Relaxed surfaces of ZnLiCa3P3O12 (Cc)

Miller indices refer to the conventional cell with roughly a = 7.5 Å, b = 13.1 Å, c = 10.0 Å, beta = 90.2°. A slab's termination, or an adsorbate's site, needn't be the most stable one. Unless it was free, the lattice is the bulk crystal's, which may come from another functional.

A (130) slab (18 Ca, 6 Li, 72 O, 18 P and 6 Zn atoms), relaxed in r2SCAN with the first 45 atoms held:
120
Lattice="10.1215 0 0 -0.0175 12.9411 0 0 0 26.1755" pbc="T T F"
O 5.467 8.436 10.85
Ca 7.204 3.654 11.185
Ca 2.097 10.128 11.204
Ca 2.143 3.581 11.316
Ca 7.265 10.354 11.259
O 8.875 1.932 11.796
O 2.179 7.714 11.83
O 6.934 6.217 11.898
O 0.4 12.168 11.89
O 5.678 1.859 12.052
O 3.489 11.928 12.072
Li 5.042 5.625 12.322
Li 10.103 5.582 12.399
Zn 5.069 8.344 12.821
O 8.887 4.152 12.899
O 9.086 7.038 12.923
O 0.605 9.953 13.007
Ca 7.169 0.415 13.146
O 3.492 2.721 13.085
P 9.35 2.697 13.074
O 5.679 4.07 13.1
O 1.873 5.531 13.125
P 2.499 6.945 13.117
P 7.56 6.95 13.107
O 5.816 11.281 13.068
P 10.082 11.337 13.112
O 0.767 2.606 13.152
P 5.033 2.674 13.177
O 6.99 8.43 13.15
O 3.803 9.772 13.204
P 4.277 11.262 13.186
O 8.541 11.284 13.201
Ca 2.216 0.58 13.309
O 4.026 6.834 13.288
O 8.562 2.097 14.225
O 0.606 12.003 14.342
O 7.24 6.257 14.437
O 1.93 7.756 14.355
O 5.473 2.067 14.525
Zn 0.008 7.43 14.454
O 3.815 11.875 14.517
Ca 2.103 3.76 14.879
Ca 7.271 3.986 14.934
Ca 7.192 10.227 14.86
Ca 2.132 10.154 14.991
Ca 7.199 10.131 7.833
Ca 2.091 3.447 7.882
O 8.682 8.37 8.135
O 2.054 1.246 8.213
O 0.579 5.235 8.174
O 3.551 5.281 8.341
O 6.87 12.493 8.287
O 5.71 8.231 8.375
Li 5.121 12.053 8.927
O 9.039 0.442 9.222
P 7.512 0.343 9.445
P 2.432 0.421 9.44
O 3.454 8.959 9.432
P 9.266 8.977 9.428
O 5.566 10.416 9.43
O 8.832 10.493 9.392
O 3.978 0.317 9.529
O 6.913 1.794 9.51
P 10.082 4.731 9.473
P 4.967 8.979 9.498
O 1.818 11.971 9.469
O 0.474 3.237 9.582
O 3.839 3.211 9.626
P 4.297 4.736 9.557
O 5.812 4.801 9.574
O 8.578 4.829 9.629
Ca 7.164 6.794 9.613
Ca 2.107 7.025 9.65
O 0.647 8.857 9.603
Li 10.077 11.827 9.704
Zn 5.069 1.75 10.045
Zn 0.018 1.463 10.371
O 8.449 8.41 10.596
O 1.953 1.239 10.729
O 0.688 5.41 10.655
O 3.707 5.359 10.831
O 7.178 12.616 10.797
O 1.871 1.372 15.549
O 5.693 8.41 15.485
O 8.755 8.359 15.525
O 6.907 12.67 15.487
O 3.376 5.516 15.692
O 0.459 5.871 15.667
Zn 10.071 1.761 15.99
Li 4.929 12.139 16.034
Li 10.09 11.903 16.328
Zn 5.076 1.99 16.52
O 0.435 3.552 16.489
O 5.691 4.961 16.634
O 3.505 9.012 16.624
O 9.015 0.457 16.718
Ca 7.055 6.916 16.669
O 0.717 8.989 16.741
P 5.025 9.074 16.697
O 5.554 10.539 16.676
O 8.801 10.535 16.672
P 7.458 0.4 16.785
O 6.951 1.876 16.83
O 3.734 3.364 16.784
P 4.189 4.889 16.828
O 8.483 4.987 16.772
P 9.99 5.009 16.799
Ca 2.193 7.141 16.842
P 9.32 9.075 16.798
O 1.781 12.112 16.818
O 3.905 0.524 16.861
P 2.359 0.57 16.879
O 1.848 1.43 18.037
O 5.642 8.453 17.968
O 8.607 8.473 18.006
O 7.038 12.565 18.021
O 0.578 5.388 18.097
O 3.605 5.415 18.147
Ca 7.1 10.353 18.341
Ca 2.042 3.61 18.414

A (010) slab (12 Ca, 4 Li, 48 O, 12 P and 4 Zn atoms), relaxed in r2SCAN with the first 28 atoms held:
80
Lattice="7.5303 0 0 0.0157 10.1215 0 0 0 28.565" pbc="T T F"
Zn 4.819 10.088 12.061
O 1.185 1.215 12.303
O 6.239 1.23 12.423
O 1.216 4.424 12.519
O 3.775 2.858 12.618
O 6.305 4.428 12.683
P 7.529 0.754 13.166
O 0.035 6.611 13.164
P 0.036 5.071 13.267
O 7.502 9.337 13.278
O 3.937 9.692 13.826
O 3.811 6.603 14.102
Ca 2.035 2.83 14.161
Ca 1.819 7.998 14.222
Ca 5.576 2.938 14.343
Ca 5.808 7.89 14.404
O 0.038 1.542 14.463
O 0.164 4.631 14.739
P 3.793 0.01 15.298
O 3.729 4.277 15.287
O 3.792 1.551 15.402
P 3.772 5.815 15.399
O 0.017 7.919 15.947
O 2.548 9.489 15.882
O 4.989 9.484 16.046
O 2.482 6.291 16.142
O 4.958 6.275 16.262
Zn 1.046 5.028 16.504
O 1.386 9.759 7.429
O 6.39 10.113 7.721
O 7.357 6.489 7.764
Ca 1.808 7.727 8.144
P 0.222 0.009 8.36
Ca 5.727 8.118 8.435
O 7.333 4.233 9.054
P 7.455 5.714 9.092
O 0.54 1.185 9.27
O 0.174 8.867 9.367
O 3.677 7.944 9.509
O 1.224 6.193 9.804
O 6.301 6.332 9.998
Li 1.995 0.831 10.478
O 2.491 3.092 10.456
O 5.044 3.209 10.489
Ca 7.467 2.733 10.701
O 3.821 1.036 10.836
Li 2.201 4.938 10.932
Zn 5.264 5.026 11.035
P 3.681 7.61 11.029
P 3.764 2.571 11.104
O 3.706 6.088 11.23
Ca 0.17 7.863 11.283
O 5.017 8.216 11.623
O 2.452 8.196 11.731
O 6.209 3.135 16.834
O 1.244 3.156 16.942
O 7.463 1.028 17.335
Ca 3.927 2.802 17.282
P 7.438 2.549 17.536
P 7.537 7.632 17.461
Zn 1.507 10.086 17.531
Li 5.974 9.999 17.634
O 0.064 6.097 17.73
Ca 3.71 7.793 17.864
Li 5.768 5.892 18.087
O 6.264 8.153 18.109
O 1.287 8.27 18.076
O 2.528 1.272 18.567
O 4.981 1.133 18.761
O 7.434 2.883 19.056
O 3.932 3.806 19.198
O 4.313 6.245 19.295
P 3.682 0.654 19.473
O 3.576 9.294 19.511
Ca 1.954 3.058 20.13
P 3.995 5.07 20.205
Ca 5.565 2.666 20.421
O 3.584 1.429 20.801
O 2.617 5.052 20.844
O 5.144 4.699 21.136

A (021) slab (12 Ca, 4 Li, 48 O, 12 P and 4 Zn atoms), relaxed in r2SCAN with the first 32 atoms held:
80
Lattice="7.5303 0 0 -3.7494 11.9302 0 0 0 25.5381" pbc="T T F"
O 1.185 4.998 10.706
P 3.772 10.539 10.897
O 0.164 9.186 10.964
Zn 4.803 3.811 11.161
O 2.482 11.337 11.275
Ca 2.035 7.351 11.427
O -2.572 11.387 11.385
Ca -1.954 7.539 11.524
Ca -0.092 1.55 11.556
O 3.729 9.175 11.616
P 3.723 1.207 11.689
P -0.001 5.064 11.682
O 2.494 2.108 11.948
O 5.036 2.05 11.97
Zn 1.046 10.457 12.252
O 0.038 6.419 12.365
O -0.044 3.818 12.591
O 3.707 0.019 12.67
O 3.921 4.408 12.868
Li -1.57 10.955 12.992
O 3.792 6.923 13.157
O -1.263 9.001 13.435
O 1.279 8.956 13.477
O 0.019 1.445 13.937
P 3.793 5.561 13.885
Ca 1.803 3.182 14.101
Ca 3.681 9.107 14.108
Ca 5.792 3.187 14.312
P -0.035 8.837 14.359
O -2.549 11.177 14.548
O 3.795 1.934 14.738
O 2.532 5.325 14.72
O -0.073 0.819 7.743
O -0.039 3.425 7.871
O 5.061 5.654 8.176
O 2.52 5.889 8.218
Li 3.034 7.736 8.401
Ca -0.238 5.554 8.53
P -0.083 2.11 8.588
O -0.1 10.267 8.662
Ca 1.823 11.777 8.924
P 3.794 5.56 8.998
Ca -1.828 11.812 8.99
O -0.741 7.801 9.188
O 1.684 8.575 9.174
P 0.23 8.959 9.42
O 3.843 10.443 9.385
O 1.144 1.956 9.566
O 6.238 1.964 9.563
O 3.686 4.158 9.678
O 3.752 0.69 10.249
Li 2.125 3.391 10.209
O 3.854 6.662 10.155
O -1.311 5.083 10.85
O 2.537 11.244 14.566
P -0.005 0.172 14.781
O 4.942 5.431 14.908
O -0.041 7.449 15.021
O -0.003 9.901 15.476
O 0.028 3.82 15.789
Zn 1.528 6.715 15.796
Li -1.577 6.794 15.846
O 2.496 8.428 16.081
O -2.555 8.517 16.067
O 0.04 0.492 16.332
P 3.757 1.861 16.271
Ca -1.781 10.704 16.621
Ca 1.759 10.781 16.623
O 2.44 2.582 16.702
O 3.759 0.415 16.841
O 4.924 2.723 16.776
Zn 0.561 2.18 17.048
P 3.764 8.401 17.039
P -0.008 4.631 17.168
Ca 4 4.883 17.152
O 1.29 5.484 17.237
O -1.254 5.494 17.257
O 3.783 7.11 17.802
O 3.701 9.763 17.762
O 0.046 3.541 18.259

A (111) slab (12 Ca, 4 Li, 48 O, 12 P and 4 Zn atoms), relaxed in r2SCAN with the first 31 atoms held:
80
Lattice="7.3527 0 0 -3.4886 12.0189 0 0 0 25.545" pbc="T T F"
O -2.37 10.973 10.737
O 0.928 4.548 10.806
O 5.838 4.889 10.881
Ca -1.809 8.628 11.302
Ca -0.354 2.623 11.426
P 3.518 2.923 11.498
O -0.048 6.873 11.491
Ca 1.787 8.565 11.531
P 3.684 10.981 11.607
O 2.257 2.025 11.847
Li 4.35 5.764 11.773
O 4.783 2.219 12.004
O 3.351 4.272 12.222
O 7.098 0.309 12.357
O 3.818 9.806 12.588
O -0.179 9.171 12.957
O 0.054 11.726 13.016
O 4.759 7.033 13.3
O 2.221 7.31 13.439
P -0.091 10.439 13.833
O -0.188 2.543 13.922
Ca 5.341 0.841 14.008
Ca 1.555 0.916 13.961
Ca -0.183 6.884 13.956
Zn 3.777 4.331 14.067
P 3.531 7.185 14.226
O 0.87 4.833 14.395
Li 4.279 10.053 14.459
O 3.353 2.502 14.58
P -0.278 3.869 14.709
O -1.337 10.644 14.713
O 7.009 0.561 7.622
O -0.194 3.176 7.71
O 1.009 9.835 7.877
O -1.491 10.465 7.94
O 4.015 8.139 8.086
Ca 3.589 10.381 8.161
P -0.221 1.808 8.44
O 3.499 5.654 8.413
Zn 0.429 7.861 8.639
P -0.194 10.392 8.692
Ca 1.758 4.102 8.793
Ca 5.269 4.181 8.78
P 3.503 7.08 9.03
O -0.216 5.997 9.071
O 1.079 1.853 9.321
O 0.115 11.748 9.388
O 5.969 1.936 9.469
O 2.057 7.433 9.491
O -0.273 9.262 9.822
O 3.533 3.17 9.978
Li 5.054 0.434 10.282
Zn 2.162 0.593 10.383
O 4.255 7.09 10.373
P -0.177 5.617 10.615
O 2.509 10.738 10.642
O 5.765 4.605 14.335
O 1.132 10.316 14.747
O 3.705 8.405 15.129
O 3.467 5.904 15.163
O 3.522 11.844 15.323
O -1.225 7.174 15.979
Zn 2.144 9.087 16.045
P 3.236 2.261 16.142
O -0.33 3.715 16.246
O 1.226 7.351 16.172
O 4.082 1.029 16.381
O 1.76 2.008 16.362
Ca 1.678 5.077 16.577
Ca 5.329 5.198 16.739
O 3.638 3.601 16.831
P 3.494 11.565 16.906
P -0.109 7.418 17.029
Ca -0.323 10.916 17.001
Li 0.184 2.186 17.218
O 2.315 10.548 17.183
O -2.515 10.943 17.269
O 6.658 0.789 17.688
O -0.175 8.739 17.723
O -0.082 6.115 17.867
